Relaxed structures: amorphous SiO2/HfO2 with an oxide layer of 75% Ba and 25% Pr

Each slab has the added oxide between SiO2 below and HfO2 above. Learned potentials melted, quenched and relaxed it. DFT then relaxed only its middle, for up to 12 steps.

A slab (Ba6Hf24O105Pr2Si24), relaxed in r2SCAN:
161
Lattice="10.5 0 0 0 10.5 0 0 0 30" pbc="T T F"
O 8.869 8.301 5.402
O 10.175 5.834 5.523
O 6.502 7.397 5.649
O 0.759 0.532 5.659
O 0.396 3.266 5.704
O 6.655 10.052 5.652
O 6.299 2.237 5.788
O 8.28 4 5.803
O 0.887 8.255 5.963
Si 7.415 8.677 6.046
Si 10.03 7.358 6.089
Si 9.808 4.388 6.197
O 5.803 4.938 6.201
Si 6.811 3.659 6.394
Si 0.844 1.93 6.509
Si 6.358 0.833 6.633
Si 0.954 9.727 6.645
Si 6.037 6.415 6.844
O 2.39 1.992 7.072
O 4.859 0.7 7.349
O 2.43 9.941 7.313
O 7.738 0.859 7.531
O 4.779 7.23 7.486
O 10.222 1.77 7.709
O 9.678 7.114 7.653
O 7.6 8.695 7.688
O 10.159 9.803 7.667
Si 3.263 0.778 7.783
O 9.866 4.404 7.812
O 6.827 3.411 7.991
O 7.197 6.24 8.003
Si 9.21 0.554 8.178
Si 8.287 7.394 8.421
O 2.878 5.903 8.553
O 4.265 3.652 8.81
Si 3.914 7.117 8.829
O 1.585 3.693 9.077
Si 5.736 4.249 9.113
Si 0.032 4.185 9.268
O 3.262 0.864 9.384
Si 2.957 4.489 9.459
O 5.29 5.832 9.501
O 9.047 0.296 9.765
O 3.65 8.168 9.93
O 8.499 7.597 9.992
O 9.607 3.03 10.054
O 10.48 5.503 10.112
O 1.122 10.338 10.454
O 6.217 3.685 10.556
Ba 1.266 7.381 10.61
Si 2.454 0.805 10.779
Si 10.114 0.043 10.95
O 3.025 5 11.002
O 2.026 2.165 11.42
Si 9.247 2.696 11.569
Si 8.665 7.857 11.59
O 9.709 9.154 11.706
O 3.299 10.437 11.883
O 9.926 1.255 12.018
O 7.711 2.295 11.989
Si 6.217 2.951 11.96
Ba 5.109 7.115 12.061
O 5.148 1.782 12.26
O 9.559 6.674 12.274
O 7.356 8.186 12.362
O 9.697 3.916 12.521
Si 4.344 0.518 12.989
Ba 2.327 3.759 13.152
O 6.033 4.041 13.159
Si 9.476 5.37 13.242
O 5.367 9.803 13.277
Ba 7.856 0.019 13.62
O 8.04 5.455 13.969
O 0.244 5.382 14.222
O 3.72 0.917 14.435
Si 6.962 4.345 14.508
O 4.454 7.088 14.579
O 7.786 3.012 14.919
Pr 4.695 9.27 15.467
O 5.995 4.921 15.631
O 9.367 0.727 15.709
O 2.634 4.908 15.794
O 0.907 7.307 16.024
O 6.859 9.749 16.019
O 0.652 3.121 16.114
Hf 0.622 5.262 16.177
Hf 4.301 5.863 16.189
Hf 9.192 2.69 16.336
O 9.297 4.688 16.882
Ba 2.851 2.17 17.08
O 4.108 7.678 17.101
Hf 8.397 10.211 17.099
Si 0.468 7.908 17.441
O 9.486 8.545 17.39
O 8.173 1.791 17.829
O 4.391 4.496 17.903
O 1.468 9.051 18.081
O 3.993 0.078 18.282
O 0.638 6.479 18.362
Hf 3.464 8.581 18.744
O 0.897 1.121 19.057
O 8.015 10.163 19.088
Ba 8.2 5.259 19.225
O 4.184 6.639 19.43
O 5.915 2.464 19.774
O 3.32 2.605 19.825
Hf 4.378 4.329 19.814
Hf 7.754 1.608 19.92
O 7.146 7.588 19.989
O 9.112 2.94 20.149
O 4.77 9.124 20.147
Hf 0.957 9.976 20.08
Hf 4.52 0.827 20.166
O 2.2 8.215 20.331
O 10.086 8.18 20.322
Hf 1.028 6.576 20.434
Pr 0.891 2.902 20.588
Hf 8.314 9.002 20.637
O 2.532 5.099 20.819
Hf 5.343 7.31 20.752
O 5.948 5.274 20.898
O 9.705 0.133 21.015
O 2.682 0.23 20.971
O 6.484 0.19 21.013
O 10.097 5.302 20.961
O 1.025 1.496 22.601
O 4.528 1.492 22.601
O 8.033 1.495 22.605
O 1.029 6.747 22.613
O 4.531 6.742 22.61
O 8.036 6.744 22.609
O 1.032 4.22 22.809
O 4.528 4.215 22.799
O 8.033 4.218 22.804
O 1.032 9.467 22.801
O 4.534 9.465 22.795
O 8.037 9.467 22.799
Hf 2.783 0.082 23.081
Hf 6.285 0.082 23.084
Hf 9.784 0.086 23.087
Hf 2.781 5.334 23.097
Hf 6.281 5.333 23.09
Hf 9.783 5.336 23.098
Hf 1.03 2.744 24.191
Hf 4.529 2.744 24.186
Hf 8.031 2.747 24.191
Hf 1.033 8 24.196
Hf 4.534 7.998 24.191
Hf 8.035 7.998 24.192
O 2.779 1.451 24.552
O 6.28 1.451 24.557
O 9.781 1.454 24.562
O 2.782 3.893 24.624
O 6.277 3.893 24.614
O 9.78 3.895 24.623
O 2.783 6.705 24.567
O 6.286 6.703 24.562
O 9.782 6.706 24.571
O 2.786 9.148 24.614
O 6.284 9.145 24.613
O 9.784 9.15 24.619

A slab (Ba6Hf24O105Pr2Si24), relaxed in r2SCAN:
161
Lattice="10.5 0 0 0 10.5 0 0 0 30" pbc="T T F"
O 4.819 0.511 5.498
O 2.461 5.691 5.662
O 5.513 8.206 5.65
O 10.147 10.12 5.739
O 2.208 0.648 5.826
O 5.112 5.533 5.839
O 7.657 6.452 5.803
O 1.726 8.403 5.765
O 7.354 10.024 5.766
O 3.628 3.132 5.853
O 10.402 6.494 6.032
Si 5.764 9.775 6.094
Si 3.611 1.467 6.175
Si 6.106 6.777 6.242
Si 1.202 9.896 6.245
Si 3.704 4.766 6.265
Si 1.471 6.856 6.3
Si 8.765 9.824 6.583
Si 8.962 6.721 6.774
O 8.879 8.307 7.179
O 5.441 9.821 7.701
O 8.666 0.412 7.773
O 3.866 1.414 7.775
O 6.324 6.992 7.848
O 1.096 9.805 7.849
O 8.414 3.063 7.92
O 3.632 4.993 7.886
O 1.766 6.825 7.909
O 8.94 5.704 8.054
Si 5.03 0.634 8.592
O 6.371 1.542 8.642
Si 7.987 1.631 8.57
Si 3.048 6.274 8.73
Si 8.961 4.293 8.85
O 4.09 7.516 8.929
Si 5.638 7.927 8.949
O 0.502 1.429 9.185
O 0.04 3.918 9.211
Si 0.468 10.362 9.207
O 6.507 8.588 10.001
O 4.63 0.384 10.107
O 8.415 1.449 10.117
O 7.99 4.494 10.092
O 2.574 5.697 10.143
Si 0.45 2.716 10.237
O 0.066 9.449 10.355
O 1.964 2.699 10.756
O 9.932 2.717 11.462
Si 5.216 0.883 11.604
Si 7.809 4.988 11.626
O 6.516 1.833 11.659
O 6.257 5.482 11.679
Si 8.318 2.059 11.755
Si 2.581 5.63 11.772
Ba 8.368 9.119 11.809
O 8.911 6.11 12.023
O 3.989 1.774 12.186
O 3.779 6.646 12.188
Si 2.608 2.65 12.263
O 1.108 5.951 12.323
O 5.524 9.988 12.33
O 3.081 4.217 12.413
O 7.933 3.62 12.509
Si 5.278 6.272 12.754
O 8.7 1.036 12.933
O 6.032 7.661 12.937
Si 10.215 6.491 13.07
O 10.271 8.075 13.198
O 1.662 2.123 13.408
Si 5.82 9.093 13.681
Pr 5.868 3.197 14.091
O 5.182 5.437 14.086
Ba 1.139 10.101 14.124
O 9.947 5.717 14.435
O 7.214 9.217 14.436
O 5.441 0.999 14.494
O 4.467 9.117 14.624
Ba 10.043 3.257 14.67
Si 4.584 0.057 15.462
O 3.062 0.562 15.729
O 7.411 3.216 15.68
Ba 7.949 0.631 15.989
O 4.347 3.407 16.008
Ba 3.446 5.954 16.05
Ba 7.96 6.987 16.139
O 10.486 10.419 16.292
O 1.352 3.403 16.679
Hf 2.957 2.254 16.816
O 5.6 6.633 16.808
O 5.419 10.478 16.81
Pr 6.12 3.506 17.781
O 9.636 8.359 18.143
O 9.627 1.89 18.164
Hf 0.308 10.249 18.215
O 1.678 1.393 18.346
O 2.003 5.667 18.283
O 7.002 1.381 18.406
O 9.954 5.145 18.366
O 7.33 5.46 18.371
O 7.02 8.631 18.444
O 1.668 8.671 18.402
O 4.13 2.13 18.473
O 4.474 8.588 18.496
Hf 0.415 3.354 18.598
O 4.626 4.987 18.815
Hf 0.449 6.934 18.825
Hf 5.679 6.854 18.798
Hf 5.747 10.223 18.792
O 9.473 10.371 19.782
Hf 8.352 1.681 19.901
Hf 3.064 5.339 19.939
Hf 8.38 8.604 19.946
Hf 3.071 8.688 19.94
Hf 2.913 1.473 19.988
Hf 8.439 5.11 19.988
O 4.249 10.468 20.14
O 1.962 3.426 20.184
O 9.631 3.372 20.218
O 7.08 3.412 20.313
O 9.551 6.895 20.28
O 4.199 6.97 20.308
O 1.713 10.38 20.427
O 7.011 6.92 20.46
O 1.695 6.972 20.453
O 7.025 10.346 20.463
O 2.911 1.658 22.073
O 8.163 1.658 22.09
O 2.906 5.157 22.072
O 8.158 5.162 22.09
O 2.912 8.671 22.074
O 8.167 8.668 22.091
O 0.381 1.658 22.277
O 5.637 1.66 22.283
O 0.378 5.157 22.273
O 5.633 5.162 22.276
O 0.384 8.66 22.278
O 5.638 8.663 22.282
Hf 1.494 3.408 22.556
Hf 6.749 3.411 22.573
Hf 1.493 6.909 22.555
Hf 6.748 6.911 22.573
Hf 1.498 10.41 22.559
Hf 6.753 10.411 22.576
Hf 4.158 1.659 23.663
Hf 9.415 1.656 23.673
Hf 4.157 5.16 23.661
Hf 9.412 5.156 23.672
Hf 4.161 8.663 23.661
Hf 9.417 8.658 23.674
O 2.864 3.411 24.03
O 8.117 3.409 24.047
O 2.864 6.912 24.024
O 8.118 6.911 24.047
O 2.867 10.415 24.034
O 0.06 3.407 24.091
O 5.303 3.413 24.091
O 0.06 6.904 24.089
O 5.303 6.91 24.092
O 0.065 10.407 24.094
O 5.307 10.41 24.095
O 8.121 10.41 24.052

A slab (Ba6Hf24O105Pr2Si24), relaxed in r2SCAN:
161
Lattice="10.5 0 0 0 10.5 0 0 0 30" pbc="T T F"
O 3.032 5.545 5.398
O 1.016 7.548 5.433
O 3.666 2.724 5.475
O 10.329 9.98 5.624
O 8.821 7.913 5.699
O 6.169 8.656 5.823
O 4.324 0.111 5.86
O 1.853 0.997 6.006
O 9.912 2.078 6.12
O 6.963 6.157 6.063
Si 2.386 6.914 6.08
O 3.54 8.05 6.061
Si 10.304 8.427 6.102
Si 3.625 4.202 6.165
Si 3.38 1.358 6.327
Si 0.332 0.782 6.442
Si 7.364 7.682 6.367
Si 4.714 9.126 6.404
O 5.187 4.408 6.532
O 7.902 3.769 6.552
O 10.488 4.592 6.843
Si 6.7 4.818 6.909
Si 9.413 3.357 6.987
O 2.556 3.998 7.388
O 1.871 6.428 7.564
O 10.494 8.426 7.732
Si 1.29 4.928 7.8
O 3.558 1.579 7.934
O 0.295 0.471 8.045
O 7.48 7.823 7.966
O 4.841 9.188 8.006
O 9.469 2.91 8.548
O 6.757 5.049 8.521
Si 10.331 9.633 8.821
O 4.723 3.605 9.148
Si 6.893 6.632 9.06
O 5.528 0.948 9.341
Si 4.334 2.062 9.297
O 0.818 4.555 9.331
Si 5.127 9.878 9.434
O 8.907 9.629 9.571
O 5.378 6.499 9.706
Si 10.169 3.488 9.915
O 1.02 9.294 9.858
O 6.371 9.111 10.133
Si 4.921 4.901 10.178
O 7.931 7.073 10.213
O 3.721 9.723 10.213
Si 7.912 8.71 10.467
O 3.676 2.045 10.793
O 0.346 2.289 10.782
O 9.147 4.281 10.891
Si 2.247 9.491 10.88
O 6.204 4.346 11.034
O 3.71 5.316 11.109
O 1.826 0.285 11.779
O 2.424 8.226 11.836
O 8.316 8.79 12.013
O 6.412 1.752 12.135
Si 0.884 1.595 12.176
Si 6.268 3.375 12.32
Si 3.647 2.306 12.404
Pr 4.77 7.505 12.434
Si 9 4.602 12.529
Ba 1.723 5.472 12.638
O 5.624 9.615 12.649
O 9.076 6.255 12.672
O 2.091 2.629 12.751
O 4.714 3.479 12.937
O 7.557 3.981 13.103
Si 5.745 0.592 13.166
O 10.34 0.964 13.196
Si 8.302 7.616 13.192
O 4.149 1.071 13.332
O 10.248 4.035 13.291
O 6.841 7.162 13.692
O 3.363 7.062 14.126
Ba 1.537 9.07 14.125
O 9.201 8.363 14.336
O 6.512 0.823 14.573
Pr 8.781 0.343 14.804
O 2.244 0.308 15.792
O 9.845 1.882 16.074
Ba 4.438 1.556 16.212
Ba 4.309 6.347 16.359
Ba 8.16 7.096 16.409
O 3.317 3.895 16.662
O 9.974 9.744 16.794
Hf 0.805 0.892 16.906
O 6.304 8.43 16.995
Ba 9.643 3.799 17.883
O 1.334 2.379 18.189
O 7.525 2.459 18.503
O 1.327 5.224 18.503
O 7.493 5.248 18.469
O 4.621 2.54 18.613
Hf 2.832 3.833 18.561
O 4.112 7.819 18.587
O 4.556 5.136 18.733
O 7.842 10.237 18.715
O 4.331 10.365 18.666
Hf 6.012 9.13 18.787
Hf 9.716 9.323 18.82
O 1.079 10.45 18.752
O 8.705 7.639 18.909
O 0.851 7.968 19.028
Hf 6.157 3.763 19.163
Hf 2.634 9.03 19.286
Hf 7.899 1.257 20.135
O 9.726 2.292 20.075
Hf 7.874 6.323 20.146
O 6.215 7.615 20.113
Hf 4.464 1.265 20.242
Hf 1.001 1.416 20.236
Hf 1.105 6.282 20.175
Hf 4.432 6.491 20.226
O 2.721 2.451 20.325
O 9.727 5.484 20.582
O 9.721 10.28 20.634
O 6.135 10.402 20.63
O 6.2 2.433 20.673
O 2.767 5.126 20.659
O 6.202 5.135 20.737
O 2.737 7.646 20.686
O 2.729 10.419 20.734
O 0.959 1.07 22.343
O 4.466 1.072 22.337
O 7.969 1.066 22.346
O 0.956 6.318 22.343
O 4.465 6.317 22.339
O 7.961 6.316 22.343
O 0.96 3.793 22.531
O 4.463 3.796 22.532
O 7.96 3.789 22.532
O 0.964 9.045 22.534
O 4.468 9.047 22.522
O 7.97 9.042 22.534
Hf 2.71 4.913 22.824
Hf 6.214 4.913 22.826
Hf 9.709 4.912 22.824
Hf 2.717 10.165 22.82
Hf 6.22 10.165 22.821
Hf 9.717 10.165 22.832
Hf 0.962 2.329 23.923
Hf 4.464 2.33 23.921
Hf 7.962 2.328 23.927
Hf 0.961 7.579 23.923
Hf 4.464 7.582 23.916
Hf 7.963 7.577 23.924
O 2.718 1.041 24.288
O 6.214 1.041 24.29
O 9.717 1.04 24.303
O 2.712 6.293 24.289
O 6.214 6.291 24.295
O 9.711 6.288 24.295
O 2.717 8.732 24.346
O 6.212 8.732 24.346
O 2.711 3.481 24.351
O 6.212 3.482 24.356
O 9.71 3.48 24.352
O 9.714 8.73 24.359

A slab (Ba6Hf24O105Pr2Si24), relaxed in r2SCAN:
161
Lattice="10.5 0 0 0 10.5 0 0 0 30" pbc="T T F"
O 9.397 2.346 5.423
O 8.346 4.826 5.43
O 0.727 4.237 5.457
Si 9.644 3.925 5.825
O 1.41 1.772 5.893
O 10.32 10.194 5.914
O 6.551 6.678 6.037
O 3.377 3.662 6.101
Si 10.37 1.303 6.209
Si 1.814 3.294 6.303
O 2.364 9.515 6.418
Si 7.235 5.285 6.547
O 4.699 8.564 6.642
O 6.019 4.172 6.692
Si 0.819 9.331 6.869
O 4.219 6.012 6.962
Si 5.361 7.169 7.029
Si 4.443 4.417 7.084
O 0.429 7.787 7.197
O 9.6 4.135 7.412
Si 3.451 9.07 7.546
O 9.992 1.498 7.791
O 1.483 3.366 7.901
O 7.773 5.666 8.056
O 2.749 7.837 8.384
O 0.869 9.965 8.369
Si 5.325 0.901 8.457
Si 0.24 4.218 8.53
Si 1.226 7.245 8.546
O 4.053 10.207 8.549
O 4.112 3.984 8.609
O 0.948 5.666 8.642
O 5.928 7.349 8.557
Si 10.428 0.563 9.044
Si 7.341 6.755 9.147
O 8.284 7.998 9.523
O 10.061 3.812 9.905
O 9.186 10.402 9.872
O 5.804 0.749 9.957
O 0.856 7.783 10.018
O 0.848 1.307 10.127
Si 4.187 3.669 10.177
O 3.143 2.497 10.545
O 6.96 5.98 10.489
O 5.79 3.507 10.597
Si 8.581 9.126 10.713
Ba 4.862 8.952 10.755
O 3.72 4.897 11.125
Si 1.686 2.128 11.23
O 9.899 5.897 11.172
Si 6.831 4.599 11.302
Si 0.188 7.257 11.4
O 8.213 3.84 11.6
Si 9.927 4.293 11.617
O 7.304 9.463 11.604
O 9.703 8.511 11.755
O 0.802 3.315 11.873
Ba 6.708 1.416 12.341
O 2.649 9.117 12.389
O 2.057 1.161 12.472
O 4.023 6.91 12.521
O 1.295 6.965 12.546
O 5.967 5.134 12.582
Si 4.346 5.306 12.568
O 4.595 0.177 12.921
Si 2.638 7.652 13.098
Si 3.017 0.044 13.185
O 9.91 4.624 13.313
O 3.819 4.469 13.829
Ba 6.089 8.056 14.38
Ba 9.72 0.005 14.632
O 2.946 7.642 14.636
O 7.636 4.489 14.679
O 2.496 10.452 14.698
Si 9.259 4.661 14.791
O 7.39 1.295 14.966
O 8.478 8.444 14.951
Si 4.356 4.548 15.429
O 9.527 3.212 15.602
O 5.198 5.909 15.626
O 5.288 3.245 15.799
O 9.661 5.901 15.768
Hf 7.394 2.964 15.95
Ba 1.529 2.502 16.083
O 0.8 8.362 16.099
Hf 2.747 8.916 16.245
O 2.987 4.582 16.307
O 4.794 8.843 16.416
Hf 9.502 7.8 16.473
O 2.347 0.15 17.14
O 9.278 9.867 17.139
Ba 5.21 0.713 17.399
O 7.436 4.784 17.454
Pr 5.371 6.583 17.816
O 7.569 2.146 18.047
O 3.117 7.699 18.087
Pr 1.88 5.656 18.193
O 7.653 7.399 18.229
O 10.358 4.338 18.308
O 3.171 2.378 18.395
O 10.355 7.04 18.416
Hf 8.798 0.491 18.633
O 0.178 1.56 18.599
O 6.805 4.695 18.7
Hf 8.854 5.611 18.795
Hf 2.122 0.684 19.015
O 6.929 10.136 19.014
O 4.09 5.064 19.089
O 3.89 10.248 19.505
O 1.495 9.491 19.868
Hf 7.222 3 19.952
Hf 0.108 3.159 19.973
Hf 3.542 3.43 20.026
Hf 3.417 8.429 19.998
Hf 7.293 8.48 19.958
O 9.148 9.531 20.029
O 1.708 4.33 20.11
Hf 0.099 8.133 20.116
O 5.365 7.649 20.18
O 8.81 4.296 20.313
O 5.369 2.392 20.399
O 8.758 1.77 20.473
O 8.803 6.989 20.545
O 1.841 7.067 20.545
O 1.836 1.9 20.627
O 0.074 3.073 22.172
O 3.58 3.069 22.169
O 7.08 3.071 22.17
O 0.072 8.325 22.184
O 3.579 8.321 22.181
O 7.08 8.323 22.183
O 0.081 0.545 22.37
O 3.581 0.542 22.367
O 7.082 0.543 22.37
O 0.082 5.798 22.377
O 3.582 5.796 22.373
O 7.083 5.796 22.375
Hf 1.831 1.659 22.652
Hf 5.333 1.658 22.653
Hf 8.83 1.661 22.655
Hf 1.831 6.911 22.667
Hf 5.333 6.91 22.666
Hf 8.831 6.914 22.67
Hf 0.081 4.322 23.759
Hf 3.582 4.321 23.755
Hf 7.082 4.32 23.758
Hf 0.08 9.578 23.765
Hf 3.581 9.576 23.762
Hf 7.081 9.576 23.764
O 1.83 3.028 24.123
O 5.331 3.027 24.125
O 8.83 3.028 24.13
O 1.828 8.282 24.137
O 5.33 8.281 24.138
O 8.828 8.282 24.145
O 1.832 0.223 24.183
O 5.33 0.223 24.184
O 8.831 0.225 24.186
O 1.835 5.468 24.189
O 5.332 5.467 24.188
O 8.833 5.469 24.191

A slab (Ba6Hf24O105Pr2Si24), relaxed in r2SCAN:
161
Lattice="10.5 0 0 0 10.5 0 0 0 30" pbc="T T F"
O 9.19 0.723 5.39
O 6.332 1.3 5.369
O 3.861 0.31 5.532
O 1.359 10.039 5.615
O 3.289 8.157 5.796
O 3.444 5.372 5.948
Si 7.74 1.018 6.143
Si 4.929 1.329 6.223
Si 2.856 9.693 6.178
Si 10.483 0.13 6.261
O 4.402 2.863 6.303
Si 3.821 6.833 6.575
O 5.456 6.79 6.592
O 1.947 3.514 6.948
Si 3.469 4.04 6.898
O 7.414 4.981 6.862
O 7.447 10.14 6.925
O 8.003 7.577 6.958
O 0.426 1.409 7.131
O 7.867 2.301 7.13
O 9.841 3.925 7.096
O 9.927 9.384 7.134
Si 6.879 6.454 7.287
Si 0.567 2.962 7.522
Si 8.284 3.799 7.558
Si 8.409 9.022 7.563
O 5.157 0.792 7.756
O 3.045 9.826 7.808
O 3.082 6.84 8.053
O 3.98 4.497 8.403
O 5.314 8.679 8.576
Si 4.472 10.071 8.582
O 6.716 6.516 8.906
O 0.556 2.949 9.14
O 8.104 3.951 9.149
O 8.279 9.181 9.155
Si 3.337 5.804 9.269
Si 5.725 7.531 9.657
O 4.138 10.35 10.136
O 4.493 6.634 10.193
O 2.463 5.111 10.356
Si 0.949 2.176 10.517
O 0.168 0.726 10.649
O 2.563 1.891 10.7
Si 8.124 8.696 10.651
Si 7.949 4.131 10.752
O 9.172 7.514 10.786
O 6.568 8.197 10.906
O 6.542 4.716 11.202
Pr 4.376 3.905 11.309
O 9.202 5.048 11.272
Si 3.694 0.83 11.365
O 8.341 2.703 11.472
O 8.482 9.909 11.659
O 4.906 1.739 11.83
O 0.496 2.999 11.849
Si 9.557 6.445 11.934
Si 9.986 0.018 11.95
O 0.607 6.677 12.317
O 0.406 9.33 12.489
Si 9.533 2.766 12.599
O 3.023 0.096 12.652
O 9.7 1.159 13.081
O 8.658 6.866 13.244
Si 0.998 7.988 13.202
O 4.306 4.688 13.346
Ba 5.856 6.788 13.285
O 2.591 8.103 13.336
O 9.258 3.696 13.819
Si 3.332 9.489 13.886
O 4.895 9.175 14.001
Ba 6.98 0.489 14.239
O 0.241 7.819 14.628
Ba 1.946 2.193 14.747
Si 9.161 7.332 14.801
Si 4.779 4.42 14.933
O 6.448 4.525 14.891
O 8.188 8.519 15.241
O 2.543 9.961 15.213
O 4.295 2.934 15.34
Hf 8.359 4.114 15.744
O 4.149 5.679 15.73
O 9.21 6.028 15.695
O 8.23 2.099 16.072
O 10.323 3.589 16.406
O 6.518 10.236 16.593
Ba 5.045 7.96 16.741
O 1.372 1.404 16.934
Ba 1.23 5.708 16.888
O 9.867 10.411 17.017
Hf 8.127 9.459 17.329
Hf 1.667 9.958 17.32
Hf 9.926 1.952 17.445
Ba 5.81 2.19 17.36
O 7.538 4.371 17.549
O 1.146 8.006 17.832
O 3.531 9.925 18.02
O 7.662 7.699 18.073
O 8.318 2.271 18.937
O 4.382 3.761 19.01
O 9.884 5.224 18.971
O 4.501 7.697 19.078
O 0.625 2.583 19.194
O 7.891 9.947 19.291
O 0.97 10.051 19.277
Hf 8.083 4.438 19.45
O 5.572 0.801 19.801
O 1.83 6.056 19.809
Hf 1.007 7.983 19.876
Hf 4.264 9.578 19.913
O 6.944 5.965 20.08
Hf 7.684 7.9 20.079
Hf 0.732 4.377 20.25
Pr 4.408 5.824 20.256
Hf 4.373 2.366 20.391
O 3.033 0.779 20.452
Hf 0.987 1.111 20.52
Hf 7.76 1.14 20.456
O 9.643 8.133 20.655
O 6.296 3.171 20.842
O 9.601 0.714 20.947
O 2.536 3.461 20.918
O 2.641 8.639 20.851
O 6.055 8.781 20.884
O 9.48 3.754 20.959
O 0.866 2.044 22.489
O 4.363 2.045 22.491
O 7.865 2.044 22.49
O 0.867 7.295 22.493
O 4.364 7.294 22.494
O 7.862 7.296 22.494
O 0.864 4.566 22.682
O 4.364 4.567 22.686
O 7.865 4.567 22.684
O 0.864 9.816 22.684
O 4.367 9.819 22.683
O 7.863 9.816 22.687
Hf 2.613 3.449 22.974
Hf 6.114 3.449 22.974
Hf 9.614 3.448 22.974
Hf 2.615 8.699 22.977
Hf 6.113 8.697 22.98
Hf 9.614 8.698 22.978
Hf 0.865 0.783 24.07
Hf 4.366 0.783 24.072
Hf 7.865 0.782 24.073
Hf 0.865 6.032 24.072
Hf 4.363 6.033 24.075
Hf 7.864 6.032 24.073
O 2.613 2.072 24.447
O 6.115 2.067 24.442
O 9.614 2.068 24.443
O 2.614 7.323 24.45
O 6.111 7.318 24.449
O 9.614 7.319 24.447
O 2.611 4.881 24.501
O 6.115 4.877 24.503
O 9.615 4.879 24.502
O 2.616 10.133 24.5
O 6.113 10.127 24.509
O 9.615 10.129 24.505

A slab (Ba6Hf24O105Pr2Si24), relaxed in r2SCAN:
161
Lattice="10.5 0 0 0 10.5 0 0 0 30" pbc="T T F"
O 3.067 4.83 5.426
O 5.625 4.54 5.545
O 4.667 7.1 5.494
O 2.52 8.545 5.621
O 5.421 1.825 5.806
O 1.335 2.779 5.835
Si 4.436 5.567 5.94
O 4.965 9.688 5.938
O 0.708 10.421 5.878
O 0.04 7.7 5.955
O 9.241 5.176 6.066
Si 4.02 8.399 6.23
O 3.071 0.876 6.327
O 7.597 3.036 6.305
Si 1.106 8.886 6.338
Si 1.522 1.25 6.441
Si 5.995 3.208 6.41
Si 2.011 4.146 6.468
Si 4.64 0.647 6.572
Si 10.241 6.297 6.733
O 1.077 5.396 6.921
Si 8.636 4.002 7.035
O 4.352 5.691 7.56
O 9.753 3.099 7.776
O 2.792 3.655 7.821
O 5.402 3.393 7.935
O 3.855 8.33 7.86
O 1.115 1.322 7.986
O 1.316 8.785 7.965
O 5.012 0.699 8.156
O 7.817 4.798 8.192
O 9.558 6.74 8.153
Si 4.153 4.334 8.419
Si 10.461 2.067 8.794
Si 2.661 8.774 8.882
Si 8.626 5.834 9.121
O 3.272 10.15 9.512
Si 4.91 10.296 9.486
O 9.363 1.295 9.622
O 5.802 8.944 9.649
O 7.429 6.804 9.736
O 0.877 2.949 9.842
O 4.004 4.438 10.008
O 9.564 5.256 10.283
O 2.569 7.949 10.274
Si 6.638 7.895 10.61
O 5.36 0.649 10.818
Ba 7.657 2.035 11.283
Si 0.828 2.895 11.424
Si 3.521 3.994 11.498
O 7.743 8.725 11.461
O 3.905 2.437 11.723
O 5.553 7.257 11.673
Si 2.607 8.718 11.724
Si 9.172 4.903 11.843
O 1.95 3.994 11.877
O 7.62 4.576 11.92
O 1.085 9.137 12.044
Si 4.366 0.933 12.101
O 1.063 1.406 12.052
O 9.925 3.386 12.087
O 3.455 10.071 12.14
O 4.221 5.081 12.46
O 9.442 10.405 12.594
O 3.103 7.531 12.722
Si 0.57 0.023 12.773
Si 4.5 6.649 12.757
Si 8.198 9.35 12.88
O 9.717 5.87 12.965
O 7.073 10.284 13.536
O 4.942 1.07 13.589
O 7.078 2.799 14.041
O 8.419 8.31 14.11
O 1.03 0.02 14.288
O 4.986 6.727 14.285
Ba 7.379 5.449 14.441
Ba 0.497 7.364 14.495
Si 5.806 2.073 14.664
Ba 9.663 2.266 14.838
O 4.599 2.989 15.214
Hf 7.255 9.595 15.481
Ba 3.223 0.251 15.697
O 6.346 1.067 15.88
O 8.952 0.075 15.969
O 9.47 5.715 16.006
O 5.462 8.946 16.041
Hf 4.48 7.218 16.233
O 1.198 2.586 16.517
O 2.788 8.437 16.453
O 2.868 5.914 16.735
Pr 3.217 3.665 16.94
O 8.113 8.248 17.016
O 5.793 6.011 17.09
O 0.26 8.181 17.177
O 8.763 2.634 17.294
Hf 9.332 6.641 17.625
Hf 9.472 9.7 17.663
Hf 6.901 1.951 17.891
O 4.858 2.228 17.956
Hf 2.05 7.389 18.031
Hf 0.112 2.507 18.219
O 7.674 0.214 18.497
O 0.36 0.541 18.547
O 0.572 6.031 18.609
O 4.169 7.476 18.607
O 7.916 5.782 18.794
Hf 6.046 6.648 19.038
O 1.776 3.45 19.074
O 6.941 2.995 19.561
O 1.924 8.666 19.595
O 9.432 8.882 19.562
O 9.729 3.473 19.795
O 6.461 8.375 19.902
Pr 4.196 9.368 20.231
Hf 0.816 4.875 20.308
Ba 4.296 3.041 20.387
Hf 8.008 4.475 20.376
Hf 7.729 9.899 20.399
Hf 0.694 10.038 20.394
O 6.073 5.512 20.671
O 5.984 0.412 20.849
O 2.444 0.497 20.843
O 9.439 0.494 20.95
O 2.475 5.688 20.887
O 9.545 5.743 20.959
O 0.749 4.453 22.521
O 4.246 4.451 22.523
O 7.746 4.452 22.521
O 0.747 9.703 22.519
O 4.246 9.701 22.52
O 7.747 9.702 22.518
O 0.749 1.73 22.714
O 4.248 1.729 22.715
O 7.747 1.729 22.713
O 0.748 6.979 22.715
O 4.247 6.978 22.718
O 7.748 6.978 22.713
Hf 2.497 0.616 23.004
Hf 5.997 0.616 23.003
Hf 9.498 0.617 23.003
Hf 2.497 5.865 23.006
Hf 5.997 5.865 23.006
Hf 9.498 5.865 23.005
Hf 0.748 3.201 24.104
Hf 4.248 3.201 24.105
Hf 7.748 3.201 24.104
Hf 0.748 8.453 24.104
Hf 4.249 8.451 24.105
Hf 7.748 8.451 24.102
O 2.499 2.054 24.529
O 5.998 2.055 24.528
O 9.497 2.054 24.527
O 2.495 4.496 24.481
O 5.997 4.497 24.48
O 9.497 4.495 24.477
O 2.498 7.305 24.53
O 5.999 7.306 24.528
O 9.498 7.304 24.529
O 2.495 9.746 24.478
O 5.998 9.747 24.477
O 9.496 9.745 24.475
